Relaxed point defects in MgHgZn2S4 (I-42m)

Each is one defect in a periodic cell, named by the atoms that it adds and removes. Nearby atoms may have rearranged, and its site needn't be the most stable one. Unless it was free, the lattice is the bulk crystal's, which may come from another functional.

One interstitial B atom (BHg6Mg6S24Zn12, charge +2, atomic moments summing to 0.5 μB), loosely relaxed in r2SCAN:
49
Lattice="2.7721 -8.3163 -5.6687 2.7721 8.3163 -5.6687 8.3163 -2.7721 5.6687" pbc="T T T"
Zn 5.6 -2.431 -8.546
S 4.257 -4.26 -7.442
S 4.117 1.459 -7.239
S 7.009 -1.361 -7.147
Mg 2.802 -2.795 -5.707
Mg 8.323 -2.781 -5.68
Hg 10.981 0.041 -5.66
Mg 8.278 2.781 -5.668
Hg 5.508 0.072 -5.636
Hg 5.608 -5.584 -5.52
S 12.495 -4.026 -4.187
S 4.085 -1.448 -4.178
S 4.07 -7 -4.121
S 6.995 -4.044 -4.094
S 9.613 -1.428 -4.135
S 6.959 1.472 -4.126
S 3.876 3.968 -3.925
B 2.285 3.269 -3.277
Zn 2.765 -5.525 -2.866
Zn 5.51 -2.741 -2.854
Zn 11.087 -2.693 -2.87
Zn 8.299 0.025 -2.884
Zn 5.535 -8.264 -2.812
Zn 8.311 -5.512 -2.849
Zn 2.808 -0.033 -2.822
Zn 8.259 5.512 -2.839
Zn 5.57 2.688 -2.723
S 6.868 -6.814 -1.557
S 9.844 -4.222 -1.579
S 1.261 -1.308 -1.618
S 6.852 -1.278 -1.559
S 9.732 1.389 -1.634
S 9.645 -9.769 -1.525
S 4.186 -4.201 -1.55
S 4.182 1.291 -1.489
S 6.862 4.189 -1.536
Hg 8.09 -3.01 -0.306
Hg 2.901 -2.533 -0.216
Mg 11.069 0.061 -0.187
Mg 5.509 -0.024 0.035
Hg 8.362 2.768 -0.022
S 9.782 -6.886 1.464
S 6.878 -4.174 1.509
S 6.819 1.393 1.48
S 4.151 -1.356 1.568
S 9.882 -1.068 1.704
Zn 8.331 -5.563 2.731
Zn 7.983 -0.028 2.797
Mg 8.31 -2.721 5.622

One interstitial N atom (Hg6Mg6NS24Zn12, charge -3), loosely relaxed in r2SCAN:
49
Lattice="2.7721 -8.3163 -5.6687 2.7721 8.3163 -5.6687 8.3163 -2.7721 5.6687" pbc="T T T"
Zn 5.193 -2.896 -8.886
Zn 5.515 2.727 -8.472
Zn 8.313 -0.065 -8.415
S 6.965 -1.546 -7.234
S 4.165 -4.107 -7.048
S 4.005 1.646 -7.026
Hg 5.491 -0.029 -5.9
Mg 2.796 -8.223 -5.701
Mg 8.291 -2.86 -5.712
Mg 2.816 -2.75 -5.662
Hg 11.193 -0.157 -5.707
Hg 5.586 -5.53 -5.583
Mg 8.253 2.76 -5.616
Hg 5.42 5.421 -5.597
S 9.611 -1.519 -4.223
S 6.932 1.335 -4.189
S 4.179 -6.979 -4.075
S 4.145 -1.439 -4.118
S 9.307 -7.027 -4.037
S 7.009 -4.072 -4.04
S 4.307 3.963 -3.966
S 12.648 -3.596 -3.929
Zn 8.302 -0.068 -2.974
Zn 5.539 -2.76 -2.802
Zn 2.792 -0.089 -2.785
Zn 8.366 5.54 -2.778
Zn 8.238 -5.568 -2.713
Zn 11.06 -2.578 -2.722
Zn 5.66 2.62 -2.747
S 9.839 1.176 -1.924
S 4.208 -4.214 -1.532
S 9.771 -4.201 -1.521
S 1.309 -1.418 -1.509
S 6.881 -1.328 -1.518
S 4.203 1.263 -1.474
S 6.972 4.124 -1.477
S 6.818 -6.918 -1.404
Hg 8.377 -2.724 0.026
Hg 8.43 2.842 0.006
Mg 5.483 -0.086 0.064
Mg 10.84 0.339 0.177
N 9.68 1.643 1.153
S 9.829 -6.911 1.471
S 6.863 -4.202 1.496
S 9.827 -1.475 1.598
S 4.156 -1.436 1.58
Zn 8.614 0.521 2.355
Zn 8.322 -5.598 2.714
S 7.071 -1.418 4.029

One interstitial N atom (Hg6Mg6NS24Zn12, charge -1), loosely relaxed in r2SCAN:
49
Lattice="2.7721 -8.3163 -5.6687 2.7721 8.3163 -5.6687 8.3163 -2.7721 5.6687" pbc="T T T"
Zn 5.579 -2.643 -8.593
Zn 8.547 -0.307 -8.166
S 3.945 -3.871 -7.43
S 4.181 1.472 -7.261
S 6.959 -1.539 -7.036
Mg 2.824 2.792 -5.708
Mg 8.293 2.774 -5.663
Mg 2.918 -8.066 -5.615
Hg 5.135 -5.128 -5.64
Mg 8.331 -2.865 -5.559
Hg 11.196 -0.058 -5.57
Hg 5.507 0.049 -5.622
N 3.775 -6.516 -4.535
S 4.996 -7.804 -4.397
S 12.575 -3.941 -4.179
S 4.103 4.171 -4.164
S 6.907 -4.116 -4.067
S 4.055 -1.401 -4.12
S 9.608 -1.412 -4.08
S 6.953 1.491 -4.093
Zn 2.948 -5.61 -3.027
Zn 8.247 -5.569 -2.798
Zn 5.511 -2.721 -2.783
Zn 11.088 -2.737 -2.812
Zn 8.259 0.038 -2.784
Zn 2.74 0.081 -2.81
Zn 5.485 2.821 -2.798
Zn 8.438 5.391 -2.768
S 9.778 -9.744 -1.568
S 4.208 -4.229 -1.552
S 9.653 -4.115 -1.55
S 1.292 -1.298 -1.581
S 6.721 -1.184 -1.485
S 9.759 1.353 -1.527
S 4.039 1.543 -1.534
S 6.898 4.184 -1.477
S 6.928 -6.929 -1.402
Mg 11.009 -5.441 -0.038
Hg 2.763 -2.68 -0.044
Hg 8.189 -2.64 -0.019
Mg 5.199 0.135 0.065
Hg 8.383 2.789 0.088
S 9.809 -6.845 1.538
S 6.937 -4.272 1.51
S 9.733 -1.273 1.487
S 6.77 1.372 1.489
S 4.372 -1.557 1.611
Zn 8.365 -5.562 2.824
Zn 8.235 0.04 2.75

One interstitial N atom (Hg6Mg6NS24Zn12, charge +1, atomic moments summing to 1.3 μB), loosely relaxed in r2SCAN:
49
Lattice="2.7721 -8.3163 -5.6687 2.7721 8.3163 -5.6687 8.3163 -2.7721 5.6687" pbc="T T T"
Zn 5.553 -2.762 -8.535
Zn 5.342 2.846 -8.472
Zn 8.609 -0.328 -8.253
S 4.082 -4.085 -7.226
S 6.97 -1.468 -7.154
S 4.071 1.425 -7.157
Hg 5.904 -5.219 -5.995
Hg 5.484 5.525 -5.72
Mg 8.357 -2.766 -5.618
Mg 13.715 -2.693 -5.649
Hg 5.538 0.043 -5.606
Hg 11.116 0.01 -5.589
S 4.791 -7.253 -4.369
N 3.313 -6.756 -4.185
S 7.003 -4.095 -4.082
S 12.522 -4.086 -4.096
S 4.085 -1.437 -4.125
S 9.672 -1.44 -4.096
S 7.032 1.438 -4.13
S 4.114 4.096 -4.116
Zn 5.606 2.774 -2.865
Zn 8.345 -5.585 -2.823
Zn 5.492 -2.766 -2.823
Zn 11.073 -2.787 -2.782
Zn 2.737 -0.012 -2.832
Zn 8.329 -0.008 -2.812
Zn 11.039 2.829 -2.78
Zn 8.352 5.475 -2.836
S 9.697 -9.715 -1.561
S 4.166 -4.262 -1.59
S 6.877 -1.362 -1.557
S 4.275 1.294 -1.598
S 6.891 -6.902 -1.527
S 9.734 -4.227 -1.528
S 1.28 -1.266 -1.483
S 9.748 1.339 -1.515
S 6.878 4.214 -1.518
Mg 5.529 -5.546 -0.031
Mg 11.079 -5.527 0.008
Hg 8.31 -2.772 0.01
Mg 5.59 -0.021 -0.01
Mg 11.063 0.009 0.03
Hg 8.326 2.779 0.017
S 6.87 -4.233 1.514
S 4.285 -1.439 1.49
S 6.881 1.325 1.534
S 9.69 -6.771 1.557
S 9.745 -1.339 1.553
Zn 8.309 -0.018 2.823

One interstitial N atom (Hg6Mg6NS24Zn12, charge +3), loosely relaxed in r2SCAN:
49
Lattice="2.7721 -8.3163 -5.6687 2.7721 8.3163 -5.6687 8.3163 -2.7721 5.6687" pbc="T T T"
S 6.362 0.092 -10.004
Zn 5.65 -2.76 -8.443
Zn 8.715 -0.255 -8.098
S 4.092 -4.009 -7.238
S 7.007 -1.385 -7.085
S 4.168 1.545 -7.13
Hg 5.822 -5.172 -5.892
Hg 5.428 5.45 -5.81
Mg 2.835 -2.634 -5.671
Mg 2.815 2.865 -5.602
Mg 8.399 -2.714 -5.549
Hg 5.556 0.137 -5.515
S 6.99 -4.037 -4.062
S 12.758 -3.841 -4.121
S 4.107 -1.344 -4.076
S 9.701 -1.329 -4.063
S 7.068 1.538 -4.062
S 4.178 4.152 -4.052
N 3.61 -6.792 -3.984
Zn 8.34 -5.454 -2.786
Zn 2.71 -5.404 -2.804
Zn 5.548 -2.643 -2.798
Zn 2.765 0.102 -2.82
Zn 8.365 0.091 -2.784
Zn 5.653 2.844 -2.783
Zn 11.108 -2.578 -2.723
S 9.716 -9.718 -1.564
S 4.249 -4.168 -1.571
S 9.821 -4.125 -1.571
S 6.922 -6.79 -1.487
S 1.277 -1.225 -1.508
S 6.913 -1.24 -1.51
S 4.243 1.413 -1.519
S 9.857 1.519 -1.497
S 7.06 4.342 -1.465
Mg 9.961 4.566 -1.011
Hg 7.984 2.406 -0.094
Hg 8.369 -8.299 0.037
Mg 5.556 -5.458 0.028
Hg 8.375 -2.694 -0.028
Mg 5.509 0.023 0.011
S 4.081 -1.291 1.443
S 9.824 -6.802 1.467
S 9.786 -1.27 1.537
S 6.919 -4.116 1.557
S 6.815 1.286 1.67
Zn 5.538 -2.554 2.629
Zn 8.458 -5.487 2.694
Zn 8.385 -0.044 2.879

One interstitial N atom (Hg6Mg6NS24Zn12, charge -2, atomic moments summing to 0.7 μB), loosely relaxed in r2SCAN:
49
Lattice="2.7721 -8.3163 -5.6687 2.7721 8.3163 -5.6687 8.3163 -2.7721 5.6687" pbc="T T T"
Zn 5.313 -2.889 -8.725
Zn 5.499 2.756 -8.463
Zn 8.287 -0.053 -8.442
S 6.896 -1.529 -7.275
S 3.979 1.597 -7.098
S 4.15 -4.103 -6.946
Hg 5.443 -0.026 -5.834
Mg 8.27 -2.833 -5.746
Mg 8.274 2.743 -5.657
Hg 5.579 -5.589 -5.551
Mg 2.752 -2.744 -5.612
Hg 5.492 5.469 -5.597
S 9.58 -1.455 -4.24
S 6.926 1.351 -4.209
S 4.099 -7.007 -4.068
S 7.016 -4.087 -4.078
S 12.493 -3.725 -4.089
S 4.137 -1.452 -4.103
S 4.313 3.969 -4.019
Zn 8.28 -0.039 -2.958
Zn 8.29 -5.565 -2.788
Zn 5.55 -2.785 -2.818
Zn 11.009 -2.601 -2.786
Zn 2.798 -0.096 -2.766
Zn 5.663 2.652 -2.751
Zn 8.349 5.55 -2.781
S 9.711 1.288 -1.79
S 6.849 -6.906 -1.491
S 4.208 -4.217 -1.539
S 9.77 -4.212 -1.544
S 1.306 -1.407 -1.49
S 6.882 -1.337 -1.536
S 4.212 1.279 -1.475
S 6.97 4.14 -1.476
Mg 11.079 -10.982 -0.068
Hg 8.415 -8.445 -0.073
Hg 8.337 -2.769 0.007
Mg 5.541 -0.047 0.044
Hg 8.491 2.806 0.079
Mg 10.87 0.259 0.151
N 9.839 1.565 1.325
S 9.745 -6.903 1.522
S 6.836 -4.209 1.5
S 6.751 1.369 1.533
S 9.838 -1.531 1.561
S 4.193 -1.365 1.574
Zn 8.723 0.399 2.489
Zn 8.285 -5.561 2.769
S 7.074 -1.372 3.986

One interstitial N atom (Hg6Mg6NS24Zn12, charge +2, atomic moments summing to 0.6 μB), loosely relaxed in r2SCAN:
49
Lattice="2.7721 -8.3163 -5.6687 2.7721 8.3163 -5.6687 8.3163 -2.7721 5.6687" pbc="T T T"
S 6.536 0.32 -9.913
Zn 5.618 -2.752 -8.415
Zn 8.591 -0.331 -8.146
S 4.064 -4.043 -7.229
S 4.167 1.545 -7.163
S 6.995 -1.481 -7.009
Hg 5.741 -5.223 -5.846
Mg 2.789 -2.666 -5.672
Hg 5.457 5.495 -5.681
Hg 11.073 0.02 -5.63
Hg 5.564 0.137 -5.577
Mg 2.802 2.825 -5.621
Mg 8.364 -2.792 -5.502
N 3.693 -6.491 -4.053
S 4.135 -1.375 -4.133
S 9.683 -1.381 -4.066
S 7.039 1.514 -4.064
S 4.119 4.133 -4.05
S 6.956 -4.108 -4.022
S 12.774 -3.866 -4.03
Zn 2.791 0.061 -2.874
Zn 8.345 -5.527 -2.78
Zn 2.695 -5.318 -2.787
Zn 5.537 -2.66 -2.789
Zn 8.35 0.059 -2.784
Zn 5.583 2.802 -2.784
Zn 11.126 -2.633 -2.748
S 9.65 -9.65 -1.655
S 1.391 -1.396 -1.685
S 9.789 -4.142 -1.567
S 6.851 -6.857 -1.542
S 4.225 -4.131 -1.534
S 6.895 -1.253 -1.513
S 4.192 1.375 -1.504
S 9.841 1.408 -1.525
S 6.907 4.316 -1.506
Mg 10.626 5.122 -0.629
Hg 8.158 2.619 -0.161
Mg 5.519 -5.507 -0.014
Hg 8.334 -2.727 -0.023
Mg 5.547 0.052 0.022
S 9.742 -6.806 1.446
S 6.872 -4.166 1.491
S 4.161 -1.315 1.475
S 9.767 -1.293 1.53
S 6.899 1.393 1.56
Zn 8.32 -5.53 2.698
Zn 5.516 -2.731 2.708
Zn 8.353 0.012 2.803

One interstitial N atom (Hg16Mg16NS64Zn32, atomic moments summing to 0.7 μB), relaxed in r2SCAN:
129
Lattice="11.0884 11.0884 0 -11.0884 11.0884 0 0 11.0884 11.3375" pbc="T T T"
Mg -0.078 0.126 0.01
Hg -2.744 2.775 0.019
Mg -0.013 5.547 0.019
Hg 2.776 8.314 0.009
Mg 5.555 11.099 0.008
Hg 2.771 13.853 0
Mg -5.508 16.66 0.004
Hg -2.742 19.417 0.01
S -9.151 12.038 1.199
N -10.665 12.66 1.421
S -1.407 4.296 1.544
S -4.217 6.871 1.522
S 1.327 6.877 1.546
S -6.799 9.683 1.512
S -1.335 9.755 1.53
S 4.215 9.759 1.54
S -4.213 12.417 1.527
S 1.329 12.418 1.54
S 6.88 12.427 1.548
S -1.331 15.307 1.53
S 4.212 15.302 1.535
S -4.198 17.982 1.547
S 1.338 17.976 1.531
S -1.327 20.863 1.544
S -6.845 15.328 1.559
Zn 2.74 5.536 2.846
Zn -0.007 8.319 2.836
Zn -2.771 11.085 2.83
Zn 2.774 11.09 2.836
Zn -5.509 13.854 2.839
Zn -0.001 13.863 2.828
Zn 5.547 13.864 2.834
Zn 10.953 13.873 2.827
Zn 2.774 16.64 2.823
Zn -2.75 16.652 2.836
Zn -5.558 19.394 2.841
Zn 0.023 19.429 2.81
Zn 5.576 19.364 2.832
Zn 8.277 16.672 2.854
Zn -2.783 22.168 2.852
Zn -8.07 10.993 2.975
S -1.433 6.983 4.14
S -4.089 9.635 4.121
S 1.441 9.648 4.125
S -1.44 12.531 4.122
S 4.109 12.528 4.132
S -9.665 15.129 4.08
S -4.083 15.21 4.121
S 1.448 15.194 4.116
S 6.973 15.208 4.138
S -6.996 18.052 4.132
S -1.415 18.097 4.122
S 4.104 18.075 4.132
S -4.119 20.72 4.135
S 1.475 20.765 4.123
S -6.893 12.546 4.209
S -1.492 23.609 4.181
Hg -11.072 16.589 5.641
Mg 2.762 8.305 5.664
Hg -0.01 11.073 5.665
Mg -2.758 13.875 5.66
Mg 2.774 13.862 5.659
Mg 8.299 13.882 5.683
Hg -5.544 16.612 5.676
Hg 0.011 16.634 5.652
Hg 5.527 16.636 5.678
Mg -2.767 19.401 5.665
Mg 2.776 19.412 5.668
Mg 8.315 19.396 5.667
Hg -5.562 22.15 5.674
Hg 5.621 22.137 5.73
Hg 0.006 22.187 5.67
Mg 2.764 24.951 5.673
S -1.463 9.651 7.195
S 1.433 12.534 7.191
S -4.089 12.562 7.217
S -7.001 15.197 7.21
S -1.435 15.212 7.199
S 4.094 15.187 7.218
S -9.667 18.059 7.188
S -4.103 18.074 7.198
S 1.449 18.078 7.202
S 6.976 18.074 7.211
S -7.004 20.721 7.212
S -1.424 20.726 7.2
S 4.102 20.731 7.22
S -4.093 23.6 7.189
S 1.444 23.622 7.216
S -1.441 26.287 7.213
Zn -0.018 8.314 8.481
Zn 2.72 11.059 8.494
Zn -5.544 13.882 8.512
Zn -0.009 13.861 8.479
Zn -8.321 16.645 8.502
Zn -2.782 16.632 8.504
Zn 2.769 16.644 8.495
Zn 8.315 16.636 8.503
Zn -5.548 19.393 8.499
Zn 0.012 19.406 8.504
Zn 5.545 19.405 8.518
Zn -2.756 22.166 8.488
Zn 2.781 22.186 8.511
Zn 8.3 22.176 8.49
Zn -5.505 24.943 8.46
Zn 0.001 24.955 8.505
S -1.382 12.46 9.735
S -6.81 23.449 9.714
S -4.215 15.311 9.795
S 1.324 15.302 9.805
S -6.895 17.982 9.802
S -1.313 17.955 9.784
S 4.212 17.957 9.806
S -4.188 20.826 9.778
S 1.343 20.846 9.802
S 6.879 20.848 9.804
S -9.843 20.865 9.78
S -1.327 23.504 9.79
S 4.225 23.513 9.798
S -4.215 26.385 9.797
S 1.335 26.394 9.8
S -1.337 29.054 9.791
Hg 3.046 14.037 11.123
Mg -5.556 16.633 11.321
Hg -2.758 19.377 11.328
Hg -8.385 19.454 11.286
Mg -5.511 22.148 11.32
Mg 0.003 22.177 11.334
Hg -2.76 24.94 11.33
Mg 0.003 27.732 11.332

One interstitial Na atom (Hg6Mg6NaS24Zn12, charge -1), loosely relaxed in r2SCAN:
49
Lattice="2.7721 -8.3163 -5.6687 2.7721 8.3163 -5.6687 8.3163 -2.7721 5.6687" pbc="T T T"
Zn 5.766 -2.708 -8.321
S 4.161 -4.16 -7.16
S 4.169 1.417 -7.248
S 7.085 -1.358 -7.023
Mg 8.473 -2.901 -5.687
Mg 2.806 -2.808 -5.656
Hg 5.647 -5.568 -5.604
Hg 5.532 0 -5.635
Hg 11.06 -0.009 -5.617
Mg 8.291 2.79 -5.638
Mg 2.831 8.216 -5.567
Hg 5.508 5.578 -5.547
S 3.892 4.074 -4.282
S 4.158 -6.971 -4.111
S 7.047 -4.118 -4.077
S 4.116 -1.462 -4.107
S 9.679 -1.493 -4.087
S 6.992 1.429 -4.118
S 12.742 -4.104 -3.919
Zn 5.464 2.783 -2.997
Zn 5.595 -8.32 -2.811
Zn 8.369 -5.604 -2.781
Zn 2.823 -5.521 -2.837
Zn 5.572 -2.791 -2.803
Zn 11.157 -2.839 -2.849
Zn 2.788 -0.01 -2.826
Zn 8.365 0.002 -2.825
Zn 11.056 2.735 -2.767
S 6.369 4.705 -2.251
S 1.34 -1.332 -1.553
S 4.245 1.37 -1.591
S 6.866 -6.869 -1.464
S 4.199 -4.18 -1.497
S 9.799 -4.223 -1.503
S 6.911 -1.333 -1.539
S 9.676 1.365 -1.496
S 9.68 -9.948 -1.373
Mg 11.056 -0.12 -0.194
Mg 5.668 0.134 -0.052
Hg 7.599 3.367 -0.075
Hg 8.334 -2.783 0.013
Na 9.343 1.683 1.264
S 4.229 -1.161 1.374
S 6.899 -4.211 1.539
S 9.764 -6.876 1.558
S 9.754 -1.319 1.559
S 6.819 1.058 1.843
Zn 5.532 -2.701 2.697
Zn 8.253 -0.224 3.1

One interstitial Na atom (Hg6Mg6NaS24Zn12, atomic moments summing to 0.7 μB), relaxed in r2SCAN:
49
Lattice="2.7721 -8.3163 -5.6687 2.7721 8.3163 -5.6687 8.3163 -2.7721 5.6687" pbc="T T T"
Zn 5.71 -2.682 -8.339
S 4.205 1.381 -7.263
S 4.129 -4.135 -7.191
S 7.066 -1.346 -7.1
Mg 2.781 -2.796 -5.661
Hg 5.518 5.568 -5.653
Hg 5.612 -5.547 -5.645
Mg 8.363 -2.779 -5.632
Hg 5.545 0.001 -5.591
Hg 11.047 0.023 -5.596
Mg 8.302 2.79 -5.649
Mg 2.811 8.258 -5.609
S 3.983 4.101 -4.225
S 4.146 -6.969 -4.139
S 7.021 -4.116 -4.098
S 4.105 -1.459 -4.116
S 9.671 -1.462 -4.069
S 7 1.442 -4.109
S 12.657 -4.117 -4.015
Zn 5.447 2.751 -2.964
Zn 2.823 -5.525 -2.855
Zn 5.589 -8.28 -2.832
Zn 8.343 -5.578 -2.785
Zn 5.563 -2.779 -2.813
Zn 11.138 -2.826 -2.835
Zn 2.771 -0.001 -2.839
Zn 8.352 0.021 -2.781
Zn 11.052 2.738 -2.768
S 6.564 4.486 -1.933
S 1.328 -1.321 -1.558
S 4.219 1.346 -1.572
S 6.875 -6.865 -1.485
S 4.209 -4.194 -1.518
S 9.778 -4.215 -1.513
S 6.89 -1.334 -1.532
S 9.706 1.362 -1.459
S 9.666 -9.881 -1.411
Mg 11.145 -0.127 -0.181
Hg 8.316 -2.78 0.011
Mg 5.585 0.052 -0.03
Hg 7.765 3.271 -0.043
Na 9.485 1.562 1.3
S 6.89 -4.212 1.546
S 4.198 -1.257 1.453
S 9.754 -1.302 1.539
S 9.758 -6.871 1.566
S 6.838 1.181 1.701
Zn 5.54 -2.713 2.716
Zn 8.215 -0.183 3.033

One interstitial Na atom (Hg16Mg16NaS64Zn32, charge +1), relaxed in r2SCAN:
129
Lattice="11.0884 11.0884 0 -11.0884 11.0884 0 0 11.0884 11.3375" pbc="T T T"
Mg -0.004 5.537 0.007
Hg -2.772 8.291 0.006
Hg 2.754 8.294 0.006
Mg -0.006 11.071 0.004
Mg 5.489 11.132 0.027
Hg 8.318 13.852 0.004
Mg -5.549 16.626 0.005
Mg 5.548 16.622 0
Mg -0.009 22.163 0.005
Hg 2.811 13.795 0.051
Na -1.451 18.061 1.375
S -1.338 4.208 1.54
S -4.218 6.863 1.543
S 1.323 6.868 1.548
S -6.88 9.743 1.536
S -1.337 9.745 1.54
S 4.201 9.748 1.538
S -9.771 12.412 1.538
S -4.221 12.405 1.549
S 6.872 12.416 1.542
S -6.884 15.297 1.535
S -1.338 15.304 1.525
S 4.214 15.295 1.541
S -4.187 17.967 1.533
S 1.307 17.953 1.527
S -1.358 20.797 1.519
S 1.319 12.403 1.551
Zn -0.002 2.773 2.833
Zn -2.77 5.543 2.837
Zn 2.766 5.539 2.834
Zn -0.009 8.307 2.839
Zn 5.543 8.32 2.835
Zn -8.297 11.109 2.807
Zn -2.77 11.073 2.838
Zn 2.767 11.076 2.85
Zn 8.309 11.075 2.83
Zn -5.586 13.827 2.815
Zn -0.006 13.848 2.842
Zn 5.548 13.858 2.847
Zn 2.769 16.623 2.832
Zn 5.543 19.391 2.834
Zn -2.89 16.487 2.967
Zn 0.12 19.511 2.962
S -1.44 6.977 4.14
S -4.102 9.633 4.126
S 1.437 9.633 4.132
S -6.991 12.516 4.133
S -1.439 12.516 4.133
S 4.105 12.521 4.129
S -9.649 15.188 4.127
S 1.441 15.181 4.12
S 6.993 15.188 4.131
S -6.987 18.077 4.12
S -1.43 18.051 4.13
S 4.1 18.059 4.126
S -4.1 20.726 4.128
S -1.449 23.611 4.117
S -4.19 15.121 4.199
S 1.497 20.805 4.193
Hg 0.002 11.056 5.68
Mg -2.759 13.836 5.68
Mg 2.77 13.847 5.669
Hg 0.02 16.58 5.698
Hg 5.543 16.6 5.671
Hg -5.586 16.678 5.706
Mg -8.326 19.394 5.676
Mg -2.772 19.394 5.665
Mg 2.777 19.372 5.678
Mg 8.309 19.389 5.674
Hg 5.54 22.146 5.65
Hg -5.548 22.162 5.676
Hg -0.063 22.192 5.7
Mg -2.771 24.945 5.673
Mg 2.765 24.941 5.657
Hg -0.004 27.7 5.67
S -1.447 9.619 7.228
S -4.13 12.535 7.18
S 1.431 12.523 7.208
S -6.978 15.174 7.188
S -1.455 15.18 7.222
S 4.093 15.183 7.214
S -9.66 18.06 7.217
S -4.098 18.072 7.211
S 1.433 18.065 7.214
S 6.987 18.057 7.223
S -6.991 20.723 7.213
S -1.451 20.718 7.216
S 4.074 20.739 7.189
S -4.102 23.612 7.208
S 1.442 23.595 7.183
S -1.443 26.277 7.223
Zn -2.751 11.138 8.437
Zn 5.475 19.361 8.44
Zn 2.771 11.086 8.498
Zn -5.544 13.864 8.502
Zn 0.002 13.855 8.51
Zn 5.543 13.853 8.498
Zn -8.282 16.631 8.465
Zn -2.775 16.63 8.514
Zn 2.763 16.618 8.511
Zn -5.538 19.407 8.506
Zn -0.002 19.398 8.513
Zn -2.78 22.167 8.507
Zn 2.754 22.167 8.503
Zn -0.006 24.904 8.467
Zn -2.768 27.709 8.531
Zn -0.003 30.467 8.532
S 6.728 20.979 9.659
S 1.432 26.281 9.71
S -1.336 12.409 9.796
S -4.213 15.292 9.799
S 1.326 15.295 9.806
S -6.867 17.95 9.789
S -1.329 17.956 9.801
S 4.205 17.955 9.803
S -9.764 20.845 9.798
S -4.208 20.836 9.807
S 1.33 20.837 9.803
S -6.871 23.498 9.794
S -1.326 23.494 9.793
S 4.201 23.509 9.776
S -4.221 26.383 9.807
S -1.333 29.035 9.892
Hg 8.062 19.606 11.099
Mg 0.169 27.531 11.229
Hg -8.304 19.405 11.31
Mg -5.546 22.164 11.334
Hg -8.318 24.927 11.329
Hg -2.802 24.901 11.319
